Relaxed structures: amorphous SiO2/HfO2 with an oxide layer of 75% Sm and 25% Dy

Each slab has the added oxide between SiO2 below and HfO2 above. Learned potentials melted, quenched and relaxed it. DFT then relaxed only its middle, for up to 12 steps.

A slab (Dy2Hf24O108Si24Sm6), relaxed in r2SCAN:
164
Lattice="10.5 0 0 0 10.5 0 0 0 29" pbc="T T F"
O 6.786 10.088 5.121
O 1.712 0.873 5.25
O 9.535 0.22 5.327
O 4.285 0.281 5.315
O 4.627 8.132 5.381
O 4.343 5.45 5.628
O 7.779 2.079 5.681
O 3.583 2.873 5.673
O 2.183 6.984 5.696
Si 5.308 9.598 5.732
Si 8.001 0.454 5.859
Si 3.167 1.306 5.882
O 9.868 6.897 6.006
Si 0.483 0.132 6.061
Si 3.774 6.914 6.092
O 8.024 4.979 6.272
O 0.832 9.074 6.335
Si 4.42 4.039 6.456
Si 0.841 7.464 6.484
Si 7.532 3.424 6.604
O 5.934 3.531 6.663
Si 8.569 6.41 6.895
O 7.524 7.674 7.137
O 5.565 9.463 7.329
O 7.997 10.326 7.389
O 0.487 0.898 7.508
O 3.092 1.121 7.487
O 3.866 6.94 7.737
O 0.173 4.255 7.945
Si 7.041 9.083 7.891
O 8.294 2.97 7.956
O 3.903 4.361 7.97
O 1.005 6.893 8.008
O 9.058 6.115 8.405
Si 1.804 0.98 8.453
Si 9.718 3.18 8.677
Si 0.11 5.74 8.778
Si 3.947 5.738 8.843
O 1.233 2.197 9.394
O 2.08 10.147 9.368
O 5.484 5.744 9.475
O 7.016 9.187 9.5
O 3.037 5.712 10.146
O 9.339 3.22 10.175
O 0.462 5.434 10.282
O 6.328 3.553 10.755
Si 6.109 5.173 10.857
Si 7.443 9.839 10.922
O 9.063 10.024 10.935
Si 2.422 10.127 10.948
Dy 0.693 3.486 11.214
O 6.852 0.847 11.255
O 3.287 0.914 11.342
O 7.337 6.071 11.352
O 3.063 8.724 11.487
Si 3.359 5.257 11.672
O 1.03 10.297 11.82
Si 6.534 2.356 11.855
O 2.846 3.766 11.939
O 4.944 5.403 12.032
O 7.115 8.693 12.036
Si 9.977 0.157 12.082
O 9.709 1.757 12.139
Si 7.822 7.227 12.415
O 9.408 7.297 12.458
O 2.576 6.273 12.638
O 5.298 2.247 12.861
O 7.631 2.99 12.888
Si 2.879 7.868 12.872
Hf 3.373 1.99 13.009
Si 9.142 2.779 13.299
O 10.179 4.031 13.289
O 1.358 1.94 13.467
O 1.465 8.285 13.535
O 9.8 10.224 13.629
O 7.361 6.816 13.938
O 4.12 7.966 13.887
O 3.277 0.248 14.077
Sm 10.352 6.826 14.333
Hf 1.367 10.183 14.349
O 9.303 2.275 14.841
O 3.075 3.247 14.929
Sm 5.447 6.568 14.895
Hf 0.836 3.091 15.058
O 0.878 5.05 15.493
O 10.257 8.779 15.643
Sm 9.169 0.162 15.811
O 1.008 1.113 15.895
O 2.171 9.073 15.868
Sm 4.126 9.982 16.019
Si 4.087 3.284 16.209
O 4.87 1.855 16.27
O 5.123 4.572 16.298
O 5.612 8.275 16.372
O 10.147 6.889 17.408
Hf 0.853 8.546 17.412
O 0.341 3.098 17.452
O 3.043 3.348 17.542
O 7.793 3.547 17.595
O 7.815 10.131 17.641
Dy 1.081 5.227 17.682
O 10.359 10.416 17.729
Sm 6.586 1.654 17.824
O 2.325 7.081 17.822
O 7.355 6.772 17.93
O 2.538 10.277 17.941
Hf 1.257 1.407 18.076
Hf 6.443 8.633 18.181
O 5.214 10.402 18.223
Hf 6.507 4.919 18.265
O 4.696 5.444 18.993
O 5.56 3.114 19.069
Hf 9.065 6.851 19.281
Sm 9.255 3.303 19.362
O 10.239 5.287 19.433
O 4.858 8.278 19.384
O 10.23 8.526 19.369
Hf 3.721 3.549 19.491
Hf 3.392 6.882 19.491
Hf 3.702 10.12 19.521
Hf 9.127 10.29 19.466
O 0.012 1.381 19.657
O 7.775 1.393 19.835
O 2.779 1.646 19.757
O 2.377 5.059 19.913
O 7.609 5.115 19.925
O 7.694 8.642 19.89
O 2.416 8.646 20.029
O 3.627 3.339 21.6
O 8.878 3.335 21.596
O 3.627 6.837 21.599
O 8.876 6.833 21.597
O 3.627 10.336 21.599
O 8.876 10.333 21.597
O 1.099 3.335 21.795
O 6.349 3.334 21.794
O 1.099 6.836 21.794
O 6.348 6.834 21.792
O 1.099 10.336 21.795
O 6.348 10.335 21.792
Hf 2.211 1.586 22.083
Hf 7.461 1.584 22.079
Hf 2.212 5.088 22.083
Hf 7.462 5.084 22.079
Hf 2.213 8.586 22.082
Hf 7.461 8.585 22.08
Hf 4.876 3.334 23.184
Hf 10.124 3.334 23.183
Hf 4.875 6.834 23.183
Hf 10.124 6.834 23.182
Hf 4.875 10.334 23.184
Hf 10.125 10.333 23.183
O 0.77 1.584 23.607
O 3.578 1.588 23.557
O 6.02 1.584 23.605
O 8.827 1.587 23.554
O 0.768 5.085 23.605
O 3.578 5.091 23.559
O 6.02 5.083 23.605
O 8.828 5.086 23.555
O 0.77 8.585 23.607
O 3.578 8.587 23.558
O 6.021 8.584 23.603
O 8.827 8.585 23.555

A slab (Dy2Hf24O108Si24Sm6), relaxed in r2SCAN:
164
Lattice="10.5 0 0 0 10.5 0 0 0 29" pbc="T T F"
O 10.209 9.089 5.199
O 7.659 10.104 5.19
O 9.969 1.146 5.287
O 5.818 1.536 5.304
O 5.078 9.391 5.264
O 4.571 6.675 5.38
O 2.568 8.235 5.399
O 1.618 2.688 5.55
Si 9.177 10.267 5.72
Si 6.171 0 5.765
O 4.926 4.071 5.751
O 2.42 5.132 5.791
O 7.561 3.459 5.939
Si 4.148 8.184 5.854
Si 1.2 8.951 5.913
O 1.77 10.483 5.925
Si 0.911 1.338 6.056
Si 6.017 2.934 6.143
Si 4.015 5.354 6.168
Si 1.333 4.062 6.384
O 10.188 4.301 6.391
Si 8.727 3.839 7.028
O 0.701 8.116 7.218
O 6.209 0.022 7.395
O 9.097 10.41 7.36
O 4.386 8.223 7.476
O 0.667 1.459 7.655
O 5.759 2.565 7.714
O 4.184 5.686 7.777
O 1.819 3.884 7.906
O 8.077 5.046 7.889
O 8.884 2.545 8.001
Si 9.695 1.157 8.246
Si 5.887 1.155 8.505
Si 4.749 7.035 8.537
O 6.361 6.863 8.747
Si 0.97 7.788 8.752
O 1.314 6.253 8.931
O 2.214 8.892 8.928
O 4.41 0.282 8.989
Si 7.449 5.761 9.159
Si 1.373 4.661 9.283
Si 3.594 9.471 9.575
O 9.908 0.659 9.743
O 10.318 8.414 9.693
O 6.8 0.948 9.83
O 10.362 4.287 9.832
O 4.264 7.86 9.879
O 8.724 6.332 9.998
O 6.652 4.661 10.072
O 2.361 4.554 10.577
Si 9.932 9.742 10.561
Si 9.643 5.325 10.905
O 8.402 9.579 11.031
O 3.15 9.909 11.052
Si 7.001 10.415 11.163
O 5.84 9.395 11.518
Si 6.788 4.81 11.676
O 0.529 9.885 11.738
O 0.396 5.847 11.794
O 8.477 4.822 11.943
Si 1.909 5.167 12.053
Si 2.055 10.262 12.196
O 6.158 6.132 12.3
O 7.216 0.906 12.432
Dy 4.619 7.842 12.443
O 2.102 1.35 12.497
O 6.401 3.475 12.503
O 2.854 6.26 12.743
O 1.671 3.963 13.15
Si 7.17 2.25 13.303
O 2.605 9.288 13.349
Si 2.211 2.447 13.71
O 8.614 2.776 13.744
O 3.752 2.675 14.101
Sm 8.017 5.144 14.354
O 6.285 1.929 14.638
O 5.075 8.323 14.603
O 1.229 2.014 14.901
O 5.66 5.041 15.082
O 9.932 5.857 15.094
Sm 1.68 5.771 15.23
Dy 2.794 9.002 15.446
O 7.544 7.327 15.542
Sm 6.19 10.232 15.458
Hf 4.927 3.277 15.608
O 0.806 7.934 15.643
Sm 9.622 2.114 15.725
O 4.065 0.231 16.052
O 8.517 0.178 16.071
O 8.239 3.864 16.087
Hf 5.567 6.835 16.073
O 3.384 6.974 16.154
O 3.18 3.991 16.332
Hf 9.436 7.415 16.351
O 5.946 2.726 17.433
O 6.304 5.605 17.622
O 1.391 5.879 17.648
O 6.57 9.736 17.617
O 8.915 6.006 17.672
Sm 2.81 0.964 17.793
O 0.976 2.541 17.756
O 4.988 7.816 17.788
O 2.08 9.261 17.823
O 8.739 2.096 17.974
Hf 7.77 4.159 17.959
O 9.625 8.828 18.042
Hf 8.31 0.077 18.098
Hf 2.411 4.12 18.21
Hf 2.924 7.358 18.317
O 3.706 5.524 18.851
O 3.668 2.784 18.953
O 4.443 0.39 19.164
Hf 5.5 2.176 19.371
Hf 10.347 2.376 19.445
Sm 10.331 5.915 19.379
Hf 5.534 6.124 19.44
Hf 5.533 9.229 19.363
Hf 0.603 9.488 19.384
O 9.154 4.016 19.491
O 9.655 0.418 19.607
O 6.9 0.591 19.808
O 1.607 0.673 19.83
O 6.455 4.12 19.784
O 1.408 7.642 19.831
O 1.272 4.08 19.898
O 6.848 7.636 19.905
O 4.122 7.791 19.939
O 0.345 2.367 21.535
O 5.595 2.369 21.539
O 0.35 5.87 21.537
O 5.598 5.868 21.538
O 0.348 9.372 21.538
O 5.598 9.371 21.539
O 2.873 2.369 21.737
O 8.124 2.368 21.734
O 2.877 5.867 21.735
O 8.126 5.869 21.732
O 2.876 9.369 21.735
O 8.125 9.369 21.741
Hf 1.763 0.618 22.02
Hf 7.013 0.618 22.024
Hf 1.763 4.119 22.021
Hf 7.012 4.118 22.021
Hf 1.765 7.618 22.021
Hf 7.014 7.618 22.023
Hf 4.348 2.368 23.126
Hf 9.6 2.367 23.122
Hf 4.351 5.867 23.125
Hf 9.599 5.867 23.122
Hf 4.35 9.369 23.124
Hf 9.602 9.367 23.126
O 0.398 0.619 23.494
O 3.205 0.619 23.548
O 5.646 0.62 23.497
O 8.456 0.62 23.55
O 0.395 4.118 23.492
O 5.646 4.117 23.495
O 8.454 4.118 23.545
O 0.397 7.62 23.493
O 3.206 7.619 23.547
O 5.647 7.617 23.495
O 8.456 7.616 23.549
O 3.204 4.119 23.55

A slab (Dy2Hf24O108Si24Sm6), relaxed in r2SCAN:
164
Lattice="10.5 0 0 0 10.5 0 0 0 30" pbc="T T F"
O 7.376 3.233 5.317
O 6.539 0.26 5.725
Si 7.037 1.801 6.102
O 9.09 5.178 6.217
O 6.461 5.6 6.271
Si 7.638 4.477 6.358
O 8.537 1.467 6.63
O 4.227 7.091 6.731
O 10.352 9.984 6.687
O 5.668 2.308 6.842
O 6.605 8.215 6.79
O 0.634 2.072 6.91
O 10.481 7.232 6.945
Si 6.073 9.755 6.942
Si 5.798 6.813 7.1
O 4.453 9.65 7.079
Si 9.944 0.983 7.216
O 2.06 8.692 7.212
O 3.15 3.108 7.307
O 0.946 4.693 7.319
Si 10.15 5.696 7.343
Si 3.575 8.362 7.549
Si 0.469 8.68 7.462
Si 1.544 3.213 7.648
O 7.687 3.846 7.856
Si 4.573 2.698 7.968
O 6.627 10.364 8.357
O 5.784 6.479 8.707
O 9.738 0.863 8.817
O 9.519 5.755 8.836
O 4.537 1.378 8.924
O 5.279 3.87 8.883
O 0.088 8.867 9.044
O 3.736 7.984 9.138
O 1.504 2.949 9.236
Si 6.876 3.673 9.24
Si 5.978 0.838 9.489
O 7.006 2.107 9.642
Si 10.12 10.194 9.869
Si 4.891 7.179 9.991
O 7.591 4.605 10.342
Si 8.815 5.668 10.255
O 8.159 7.122 10.503
O 8.748 9.752 10.676
Si 1.901 2.828 10.777
O 4.095 6.114 10.938
O 0.808 10.441 10.88
O 5.595 0.492 11.011
O 3.259 2 11.007
O 2.168 4.382 11.106
O 5.614 8.129 11.134
O 9.969 5.369 11.355
Si 8.663 8.336 11.424
Si 4.232 0.957 11.792
O 0.775 2.305 11.801
Si 3.014 5.436 11.922
O 10.186 7.91 11.917
O 3.492 10.117 12.147
O 1.809 6.521 12.402
Sm 1.615 9.252 12.445
Si 0.118 6.363 12.464
O 7.703 8.367 12.724
Si 6.001 8.464 12.754
O 4.581 1.959 13.096
O 3.751 4.646 13.152
Si 0.855 1.879 13.372
O 5.7 9.825 13.561
O 5.612 7.262 13.764
O 1.075 0.34 13.866
O 9.942 2.37 13.941
Si 3.68 3.162 13.852
O 9.989 6.237 13.879
O 2.129 2.736 13.955
Sm 7.974 6.878 14.801
Dy 5.428 0.908 15.094
O 8.126 0.896 15.301
O 4.382 3.102 15.294
Si 9.303 2.016 15.383
O 3.672 10.135 15.704
Sm 4.842 8.219 15.809
O 7.066 8.609 15.919
O 8.796 3.406 15.977
O 6.51 5.733 16.165
O 10.468 1.471 16.415
O 9.18 6.209 16.542
Sm 1.479 10.23 16.518
O 9.899 9.231 16.692
O 3.526 6.747 16.826
Dy 4.697 4.725 16.872
Hf 8.009 10.014 16.881
O 6.203 0.577 17.081
Hf 8.006 4.711 17.195
O 6.424 3.4 17.473
Sm 10.047 7.461 18.207
O 1.642 8.683 18.27
Sm 10.098 1.954 18.635
O 4.115 3.51 18.645
O 4.885 8.582 18.617
O 7.912 8.728 18.613
O 1.558 0.71 18.679
O 8.159 0.774 18.689
Hf 6.325 1.852 18.747
O 1.399 6.115 18.796
Hf 3.075 7.272 18.806
O 8.803 3.705 18.896
O 4.933 5.98 18.86
O 7.953 6.083 18.865
O 4.552 0.945 19.06
O 1.213 3.333 19.21
Hf 6.438 7.41 19.289
Hf 2.891 2.161 19.493
O 6.446 3.477 20.241
O 10.054 8.793 20.193
Hf 1.304 9.808 20.248
Hf 4.737 4.602 20.385
Hf 8.104 4.779 20.413
Hf 1.389 4.905 20.384
O 3.022 8.711 20.424
Hf 4.737 9.893 20.366
Hf 8.288 9.953 20.35
O 6.539 0.738 20.73
O 10.004 0.783 20.747
O 3.098 6.058 20.744
O 9.996 5.611 20.823
O 6.485 8.729 20.753
O 2.923 0.693 20.923
O 6.457 6.01 20.901
O 3.066 3.497 20.957
O 1.261 4.809 22.502
O 4.755 4.809 22.501
O 8.258 4.814 22.496
O 1.256 10.06 22.499
O 4.764 10.061 22.497
O 8.255 10.062 22.499
O 1.257 2.085 22.699
O 4.761 2.085 22.692
O 8.258 2.09 22.683
O 1.261 7.335 22.694
O 4.758 7.337 22.69
O 8.258 7.337 22.692
Hf 3.008 0.972 22.982
Hf 6.51 0.97 22.981
Hf 10.006 0.972 22.983
Hf 3.009 6.22 22.986
Hf 6.507 6.221 22.982
Hf 10.008 6.223 22.982
Hf 1.258 3.558 24.086
Hf 4.76 3.554 24.083
Hf 8.258 3.556 24.078
Hf 1.258 8.806 24.082
Hf 4.76 8.806 24.081
Hf 8.257 8.807 24.083
O 3.01 2.407 24.509
O 6.513 2.405 24.506
O 10.003 2.408 24.509
O 3.008 4.848 24.46
O 6.507 4.847 24.452
O 10.007 4.85 24.453
O 3.01 7.658 24.51
O 6.507 7.656 24.509
O 10.008 7.658 24.508
O 3.008 10.099 24.451
O 6.507 10.098 24.457
O 10.003 10.099 24.454

A slab (Dy2Hf24O108Si24Sm6), relaxed in r2SCAN:
164
Lattice="10.5 0 0 0 10.5 0 0 0 29" pbc="T T F"
O 6.931 1.698 5.09
O 6.355 4.455 5.32
O 7.755 9.486 5.314
O 8.863 3.273 5.439
O 6.727 7.056 5.589
Si 7.271 3.165 5.734
O 9.401 7.14 5.677
Si 6.895 0.259 5.892
O 0.881 2.665 5.927
O 5.298 10.439 5.894
O 4.234 6.1 6.004
Si 8.002 7.991 5.976
Si 5.842 5.8 6.135
O 1.516 6.285 6.143
O 3.029 1.208 6.512
O 3.01 3.944 6.534
Si 10.006 3.238 6.576
Si 2.876 5.554 6.728
Si 10.464 6.344 6.683
Si 2.219 2.569 6.846
O 10.113 4.796 7.022
Si 4.367 0.51 7.097
O 7.133 3.147 7.347
O 7.339 0.576 7.45
O 8.03 8.326 7.561
O 6.109 5.636 7.722
O 9.803 2.257 7.895
O 5.075 1.674 8
O 10.271 7.116 8.107
O 4.183 9.731 8.06
Si 6.678 1.872 8.217
O 2.779 5.827 8.328
O 1.797 2.549 8.426
Si 8.895 7.682 8.765
Si 0.385 2.133 9.096
Si 6.646 5.636 9.25
O 8.073 6.397 9.326
O 3.014 8.089 9.573
Si 3.837 9.451 9.594
O 0.407 0.607 9.655
O 7.157 1.761 9.737
Si 2.431 6.607 9.726
O 6.719 4.198 9.939
O 9.137 8.762 9.938
O 2.911 0.106 10.217
O 5.552 6.414 10.16
O 0.326 3.116 10.395
O 1.004 6.806 10.535
O 5.15 9.372 10.537
Si 1.424 0.13 10.829
Si 6.83 2.869 10.897
O 3.188 5.864 10.926
O 2.88 3.317 11.323
O 5.356 2.437 11.479
Si 4.661 6.086 11.469
O 7.186 7.981 11.512
Si 8.654 8.64 11.474
O 1.051 9.242 11.515
Si 1.342 2.943 11.664
Si 5.75 8.648 11.831
Si 0.793 7.68 11.912
O 1.414 1.286 11.973
O 7.901 2.982 12.037
Si 4.233 3.307 12.249
O 9.666 7.602 12.231
O 8.514 10.048 12.287
O 4.963 4.796 12.364
O 4.807 7.441 12.385
O 0.797 3.487 13.046
O 6.001 9.605 13.122
O 1.396 7.388 13.364
Si 7.581 9.861 13.645
O 3.815 2.882 13.733
Sm 9.158 3.074 13.832
Sm 1.832 1.627 14.438
O 8.091 8.513 14.372
O 7.368 0.569 14.657
O 10.19 1.149 14.707
O 9.206 5.122 14.833
Dy 9.894 7.134 14.792
O 3.245 10.442 14.759
O 4.061 6.46 15.009
Sm 2.868 8.268 15.109
Sm 6.212 7.072 15.212
Dy 3.98 4.34 15.551
O 6.253 4.95 15.633
Sm 5.226 0.529 15.65
O 8.281 2.846 15.917
O 1.839 3.211 16.007
O 0.972 7.93 16.234
O 4.926 2.569 16.293
O 8.348 6.947 16.427
O 5.219 8.752 16.352
Sm 8.9 0.841 16.462
Hf 8.011 4.637 16.571
O 6.319 1.014 17.793
O 3.492 4.157 17.828
O 0.057 1.568 17.87
Hf 1.677 2.82 17.922
O 3.086 9.321 17.855
O 6.364 6.634 17.952
O 3.192 6.813 18.035
O 3.188 1.534 18.086
O 9.321 4.573 18.165
Hf 8.315 7.765 18.224
Hf 1.528 7.995 18.236
O 9.271 9.634 18.169
Hf 5.065 2.764 18.292
O 6.746 3.94 18.251
Hf 4.86 8.164 18.328
O 10.217 7.104 18.404
O 6.813 8.942 18.81
O 1.377 4.283 19.317
Hf 3.019 0.142 19.53
Hf 10.203 0.42 19.517
Hf 3.177 5.369 19.515
Hf 6.513 0.224 19.605
Hf 6.412 5.417 19.579
Hf 10.249 5.506 19.571
O 1.224 9.519 19.562
O 4.697 9.534 19.808
O 4.823 4.201 19.915
O 8.343 1.16 20.037
O 4.921 1.523 20.034
O 8.27 6.526 19.981
O 1.521 6.722 20.045
O 4.838 6.756 20.034
O 1.409 1.529 20.074
O 3.112 0.272 21.709
O 6.614 0.273 21.709
O 10.11 0.266 21.706
O 3.106 5.521 21.707
O 6.612 5.523 21.704
O 10.115 5.516 21.705
O 3.112 2.797 21.898
O 6.612 2.799 21.895
O 10.112 2.792 21.901
O 3.112 8.047 21.898
O 6.612 8.049 21.896
O 10.113 8.043 21.898
Hf 1.362 1.678 22.19
Hf 4.862 1.681 22.19
Hf 8.361 1.679 22.191
Hf 1.361 6.927 22.191
Hf 4.86 6.933 22.188
Hf 8.361 6.93 22.186
Hf 3.111 4.265 23.289
Hf 6.612 4.266 23.286
Hf 10.112 4.264 23.289
Hf 3.112 9.514 23.291
Hf 6.613 9.515 23.289
Hf 10.112 9.512 23.289
O 1.36 0.304 23.661
O 4.862 0.306 23.661
O 8.362 0.306 23.665
O 1.363 3.113 23.716
O 4.862 3.116 23.715
O 8.359 3.116 23.716
O 1.359 5.554 23.666
O 4.86 5.557 23.657
O 8.361 5.557 23.657
O 1.362 8.363 23.717
O 4.863 8.364 23.717
O 8.361 8.364 23.712

A slab (Dy2Hf24O108Si24Sm6), relaxed in r2SCAN:
164
Lattice="10.5 0 0 0 10.5 0 0 0 30" pbc="T T F"
O 0.493 5.216 5.479
O 2.573 7.153 5.667
O 10.473 7.84 5.922
O 10.097 2.412 6.083
Si 1.056 6.641 6.105
O 5.292 7.533 6.187
O 3.752 9.564 6.219
O 7.954 8.522 6.332
Si 0.107 3.94 6.471
O 7.368 5.939 6.547
Si 3.743 7.962 6.519
O 5.491 1.182 6.686
Si 6.806 7.455 6.803
O 10.063 10.273 6.809
Si 9.496 8.738 6.875
O 2.925 1.389 6.958
Si 4.159 0.345 7.112
O 8.011 1.134 7.219
Si 9.605 1.288 7.191
O 1.523 3.655 7.175
O 6.892 3.44 7.34
O 9.396 4.462 7.409
Si 6.64 1.864 7.617
Si 7.82 4.749 7.573
O 1.114 6.364 7.697
Si 2.595 2.684 7.849
O 3.295 7.754 8.084
O 3.906 3.559 8.168
O 6.683 7.696 8.415
O 9.544 8.254 8.436
O 5.128 5.672 8.636
O 4.412 10.347 8.648
O 10.08 1.79 8.685
Si 2.109 6.927 8.829
O 7.615 5.301 9.091
O 6.284 1.548 9.182
O 2.072 2.208 9.285
Si 4.027 4.717 9.289
Si 6.416 6.373 9.299
O 2.733 5.66 9.613
O 1.264 8.012 9.723
Si 5.428 0.35 9.851
Si 0.584 2.155 9.914
Si 10.146 8.253 9.926
O 6.605 9.854 10.42
O 9.379 9.567 10.494
O 0.083 3.494 10.586
O 4.338 4.024 10.713
O 6.184 6.668 10.878
O 4.502 0.815 11.083
O 0.679 0.976 11.052
O 9.828 7.086 11.069
Si 8.03 10.213 11.174
O 8.199 1.243 11.537
O 7.749 4.78 12.144
Sm 9.187 3.123 12.203
Si 6.631 5.895 12.228
Si 4.15 4.083 12.302
Si 0.05 6.778 12.497
O 1.624 7.237 12.456
Si 1.003 0.84 12.631
O 7.962 9.321 12.586
Si 4.078 0.949 12.65
O 2.546 0.413 12.858
O 5.405 4.929 12.862
O 2.911 4.977 12.915
O 4.025 2.611 12.955
O 10.45 5.3 13.143
O 0.709 2.268 13.326
O 10.453 10.243 13.281
Si 2.739 6.601 13.461
O 6.928 6.81 13.511
O 5.068 0.172 13.598
Si 9.223 9.253 13.637
O 9.827 7.721 13.655
O 4.112 7.419 13.813
Dy 5.979 8.785 14.185
Dy 1.217 4.099 14.384
O 8.915 3.454 14.608
Sm 7.048 4.745 14.669
O 2.079 6.259 14.932
O 8.46 9.513 15.028
Sm 9.972 6.735 16.136
O 5.717 8.322 16.228
O 0.47 4.639 16.324
O 5.543 5.152 16.286
Sm 4.055 6.775 16.321
O 8.005 1.587 16.462
O 8.242 5.225 16.477
Hf 9.231 3.261 16.61
O 0.048 8.817 16.553
O 0.127 1.625 16.696
Hf 9.285 10.454 16.696
Hf 6.689 5.202 18.07
O 2.543 6.603 18.135
O 7.834 10.018 18.083
Sm 6.446 1.598 18.222
O 7.835 3.458 18.164
O 7.753 7.028 18.228
O 10.387 6.645 18.419
O 5.138 10.213 18.431
O 10.274 3.483 18.523
O 5.283 3.597 18.468
O 5.204 6.798 18.457
Hf 0.949 1.696 18.638
Hf 6.39 8.558 18.584
Sm 1.155 8.657 18.615
O 10.223 10.488 18.577
O 2.35 3.187 18.749
Hf 1.205 5.049 18.829
O 2.367 0.315 18.87
O 7.869 1.575 20.012
Hf 8.894 3.416 20.037
Hf 4.007 3.545 19.976
O 7.825 5.154 19.994
Hf 3.824 6.804 20.004
Hf 8.972 6.863 19.956
Hf 3.918 10.228 20.006
O 2.762 8.518 20.127
Hf 8.882 10.273 20.066
O 7.774 8.608 20.201
O 2.602 5.174 20.264
O 4.779 1.64 20.383
O 5.225 8.567 20.419
O 10.31 8.593 20.443
O 10.488 1.72 20.452
O 10.376 5.116 20.469
O 5.112 5.172 20.534
O 3.957 3.381 22.13
O 9.208 3.375 22.119
O 3.956 6.877 22.13
O 9.206 6.874 22.12
O 3.957 10.377 22.128
O 9.207 10.374 22.123
O 1.238 3.372 22.324
O 6.487 3.373 22.315
O 1.237 6.875 22.325
O 6.483 6.871 22.322
O 1.236 10.373 22.327
O 6.486 10.373 22.314
Hf 0.124 1.623 22.609
Hf 5.372 1.623 22.605
Hf 0.124 5.123 22.605
Hf 5.369 5.121 22.613
Hf 0.123 8.622 22.608
Hf 5.372 8.623 22.607
Hf 2.709 3.373 23.716
Hf 7.96 3.371 23.704
Hf 2.709 6.873 23.717
Hf 7.96 6.87 23.706
Hf 2.711 10.373 23.715
Hf 7.957 10.371 23.706
O 1.564 1.623 24.141
O 4.007 1.627 24.082
O 6.813 1.621 24.128
O 9.255 1.626 24.08
O 1.563 5.124 24.136
O 4.006 5.124 24.091
O 6.814 5.119 24.134
O 9.255 5.121 24.077
O 1.565 8.624 24.14
O 4.008 8.626 24.086
O 6.815 8.624 24.129
O 9.256 8.62 24.08

A slab (Dy2Hf24O108Si24Sm6), relaxed in r2SCAN:
164
Lattice="10.5 0 0 0 10.5 0 0 0 29" pbc="T T F"
O 1.396 0.926 5.27
O 4.021 1.155 5.312
O 2.792 8.955 5.317
O 6.609 2.054 5.465
O 0.823 3.657 5.575
Si 2.76 0.124 5.73
O 9.337 1.757 5.717
O 4.731 3.863 5.84
O 4.261 6.503 5.767
Si 0.438 2.083 5.96
Si 5.057 2.26 5.998
Si 2.963 7.455 6.147
O 1.676 6.366 6.164
O 9.622 5.495 6.377
Si 7.914 2.068 6.47
Si 0.707 5.04 6.514
Si 5.08 5.308 6.565
O 6.716 5.609 6.578
Si 8.201 5.135 7.147
O 8.079 3.522 7.175
O 2.84 0.066 7.349
O 0.707 1.94 7.542
O 5.08 1.998 7.611
O 3.342 8.028 7.625
O 7.493 1.018 7.661
O 5.368 9.921 7.924
O 1.086 4.467 8.026
O 4.499 5.243 8.094
Si 3.788 9.513 8.118
Si 6.01 0.874 8.34
O 8.447 5.785 8.604
Si 0.792 3.009 8.745
O 9.839 3.009 9.419
Si 4.624 5.295 9.722
O 3.595 9.385 9.716
O 8.306 8.256 9.794
O 9.001 0.432 9.918
O 5.968 1.355 9.86
O 1.756 2.404 9.919
O 5.908 4.214 9.894
Si 8.448 6.629 9.979
O 4.395 6.871 10.32
Si 9.267 1.94 10.473
O 3.532 4.439 10.547
Si 6.321 2.786 10.557
Si 9.011 9.462 10.645
O 9.763 6.24 10.786
O 0.064 8.973 10.762
O 7.915 2.71 10.861
O 7.216 6.183 10.942
Si 3.863 8.364 10.956
Si 1.62 1.885 11.484
O 1.514 5.544 11.553
O 10.409 1.734 11.692
O 2.421 8.359 11.808
O 2.495 0.65 11.939
Si 2.702 4.571 11.919
O 5.698 2.66 12.03
Si 0.843 8.642 12.142
O 4.759 9.102 12.103
O 8.346 9.71 12.118
Si 0.058 5.895 12.159
O 2.069 3.158 12.425
Si 7.059 6.001 12.53
O 5.58 6.631 12.866
O 0.337 7.305 12.94
O 9.963 4.78 13.089
O 7.162 4.524 13.166
O 3.612 5.041 13.173
O 0.531 9.827 13.168
Si 6.689 2.966 13.288
O 7.954 6.953 13.439
O 7.972 2.001 13.521
Hf 9.348 0.446 13.63
Sm 6.601 8.851 13.57
Hf 3.237 10.088 13.633
Si 4.454 6.21 13.999
O 3.617 7.492 14.368
O 5.701 2.78 14.505
O 2.916 1.27 14.607
O 5.045 10.076 14.755
O 0.04 1.294 14.912
Sm 0.027 3.604 14.894
O 8.102 10.165 14.951
O 1.707 5.044 15.191
O 5.145 5.452 15.226
O 2.102 9.357 15.195
Sm 3.571 3.544 15.279
Sm 7.646 5.968 15.555
Dy 1.386 7.125 15.59
Dy 6.273 1.107 15.769
O 8.635 3.927 16.058
O 9.617 7.253 16.076
O 6.706 7.899 16.068
Hf 1.635 0.579 16.17
O 1.674 2.652 16.503
O 4.807 2.419 16.799
Sm 4.598 8.553 16.837
Sm 8.575 8.966 17.078
O 2.91 7.107 17.224
O 0.095 10.36 17.44
O 3.192 0.019 17.458
O 6.584 10.252 17.527
O 6.806 5.026 17.79
O 10.387 5.001 17.877
O 3.341 4.462 17.979
Hf 8.598 3.817 18.061
O 7.146 2.413 18.334
Hf 5.25 3.532 18.343
Hf 1.415 3.605 18.27
O 10.01 2.488 18.541
O 5.052 7.293 18.842
O 8.496 7.406 18.968
Hf 3.179 6.303 19.07
Hf 0.002 0.683 19.303
Hf 6.631 0.679 19.329
O 1.83 1.972 19.287
O 1.422 7.335 19.297
Hf 3.325 0.574 19.383
Hf 6.742 6.346 19.372
Hf 10.29 6.344 19.413
O 4.893 1.976 19.5
O 8.581 10.43 19.666
O 8.51 4.91 19.838
O 5.039 9.972 19.82
O 1.546 4.886 19.867
O 5.142 4.926 19.876
O 1.588 10.057 19.9
O 3.312 0.815 21.49
O 6.802 0.815 21.491
O 10.303 0.815 21.488
O 3.31 6.064 21.489
O 6.804 6.065 21.489
O 10.307 6.066 21.488
O 3.309 3.534 21.679
O 6.811 3.535 21.681
O 10.307 3.535 21.677
O 3.306 8.785 21.688
O 6.801 8.784 21.69
O 10.303 8.786 21.691
Hf 1.558 4.649 21.966
Hf 8.558 4.649 21.967
Hf 5.059 4.652 21.966
Hf 1.554 9.897 21.972
Hf 5.054 9.902 21.977
Hf 8.551 9.898 21.974
Hf 3.307 2.063 23.073
Hf 6.807 2.063 23.075
Hf 10.305 2.062 23.071
Hf 3.305 7.309 23.077
Hf 6.801 7.309 23.078
Hf 10.303 7.308 23.077
O 1.555 0.763 23.444
O 8.552 0.763 23.447
O 1.554 6.01 23.444
O 5.056 6.012 23.448
O 8.555 6.012 23.446
O 5.055 0.767 23.454
O 1.555 3.205 23.491
O 5.057 3.209 23.492
O 8.559 3.207 23.497
O 1.554 8.452 23.5
O 5.052 8.456 23.506
O 8.55 8.453 23.502
